Relaxed structures: Pnma MoO3(100) on F-43m AlSb(110)

6 cells of MoO3(100) on 3 of AlSb(110), with [001] along [1-1-2]; the film is strained by −3.2% and −3.5% in the plane and +4.3% along its normal. The learned potential PET-MAD placed the film on the substrate, for up to three pairs of terminations. DFT then relaxed up to 6 Å on each side of the interface, with the rest of the substrate held and the rest of the film rigid, and the same atoms of each slab alone.

The strained slab of Pnma MoO3(100) alone (36 Mo and 108 O atoms), relaxed in r2SCAN+rVV10:
144
Lattice="4.3594 6.1652 0 -8.7189 6.1652 0 0 0 34.56" pbc="T T F"
O -1.405 3.753 6.936
O -4.444 5.607 6.949
O 0.632 6.618 6.949
O -7.124 7.978 6.927
O -2.133 8.864 6.936
O -4.948 11.068 6.926
Mo -1.527 3.575 8.587
Mo -4.454 5.603 8.614
Mo 0.638 6.622 8.613
Mo -7.066 8.073 8.587
Mo -2.248 8.705 8.59
Mo -4.879 11.151 8.587
O -2.555 2.155 8.754
O -3.237 7.26 8.78
O -8.19 6.377 8.875
O -6.104 9.525 8.872
O -5.47 4.213 8.989
O -0.338 5.209 9.007
O 0.045 2.708 9.209
O -2.839 4.8 9.218
O 2.279 5.874 9.213
O -5.708 6.899 9.213
O -0.65 7.887 9.216
O -3.592 9.9 9.207
O -1.448 3.678 11.127
O -4.301 5.807 11.121
O 0.786 6.839 11.12
O -7.214 7.861 11.119
O -2.172 8.819 11.125
O -5.03 10.935 11.119
O -3.937 3.321 11.447
O 1.168 4.339 11.439
O -6.787 5.339 11.439
O -1.682 6.35 11.445
O -0.969 1.228 11.457
O -4.641 8.448 11.458
Mo 0.181 2.907 11.736
Mo -2.716 4.956 11.735
Mo 2.37 5.988 11.737
Mo -5.626 7.019 11.737
Mo -0.544 8.045 11.735
Mo -3.443 10.093 11.736
O 0.127 2.819 13.402
O -2.779 4.875 13.402
O 2.307 5.902 13.402
O -5.686 6.93 13.402
O -0.6 7.957 13.402
O -3.506 10.012 13.402
O -2.418 2.303 14.04
O -5.324 4.358 14.04
O -0.238 5.386 14.04
O -8.231 6.413 14.04
O -3.145 7.441 14.04
O -6.051 9.496 14.04
Mo -2.345 2.384 15.71
Mo -5.252 4.439 15.71
Mo -0.166 5.467 15.71
Mo -8.158 6.494 15.71
Mo -3.072 7.522 15.71
Mo -5.978 9.577 15.71
O -1.316 3.782 15.992
O -4.222 5.837 15.992
O 0.864 6.864 15.992
O -7.128 7.892 15.992
O -2.042 8.919 15.992
O -4.949 10.974 15.992
O -1.031 1.14 16.32
O -3.938 3.195 16.32
O 1.148 4.223 16.32
O -6.844 5.25 16.32
O -1.758 6.278 16.32
O -4.664 8.333 16.32
O -2.454 2.217 18.192
O -5.36 4.272 18.192
O -0.274 5.3 18.192
O -8.266 6.327 18.192
O -3.18 7.355 18.192
O -6.087 9.41 18.192
O 0.019 2.654 18.519
O -2.888 4.709 18.519
O 2.198 5.737 18.519
O -5.794 6.764 18.519
O -0.708 7.792 18.519
O -3.614 9.847 18.519
Mo -1.143 0.978 18.804
Mo -4.049 3.033 18.804
Mo 1.037 4.06 18.804
Mo -6.955 5.088 18.804
Mo -1.869 6.115 18.804
Mo -4.776 8.171 18.804
O -1.076 1.056 20.474
O -3.983 3.112 20.474
O 1.103 4.139 20.474
O -6.889 5.167 20.474
O -1.803 6.194 20.474
O -4.709 8.249 20.474
O -1.439 3.627 21.166
O -4.346 5.682 21.166
O 0.74 6.71 21.166
O -7.252 7.737 21.166
O -2.166 8.765 21.166
O -5.072 10.82 21.166
Mo -1.492 3.551 22.834
Mo -4.399 5.606 22.834
Mo 0.688 6.634 22.834
Mo -7.305 7.661 22.834
Mo -2.219 8.689 22.834
Mo -5.125 10.744 22.834
O -2.49 2.134 23.134
O -5.396 4.189 23.134
O -0.31 5.217 23.134
O -8.302 6.244 23.134
O -3.216 7.272 23.134
O -6.123 9.327 23.134
O 0.107 2.727 23.451
O -2.799 4.782 23.451
O 2.287 5.81 23.451
O -5.706 6.837 23.451
O -0.62 7.865 23.451
O -3.526 9.92 23.451
O -1.384 3.705 25.442
O -4.29 5.76 25.442
O 0.796 6.787 25.442
O -7.196 7.815 25.442
O -2.11 8.843 25.442
O -5.016 10.898 25.442
O -0.96 1.218 25.759
O -3.866 3.273 25.759
O 1.22 4.3 25.759
O -6.773 5.328 25.759
O -1.687 6.355 25.759
O -4.593 8.41 25.759
Mo 0.213 2.883 26.057
Mo -2.694 4.938 26.057
Mo 2.392 5.965 26.057
Mo -5.6 6.993 26.057
Mo -0.514 8.02 26.057
Mo -3.42 10.075 26.057
O 0.159 2.808 27.719
O -2.747 4.863 27.719
O 2.339 5.891 27.719
O -5.653 6.918 27.719
O -0.567 7.946 27.719
O -3.474 10.001 27.719
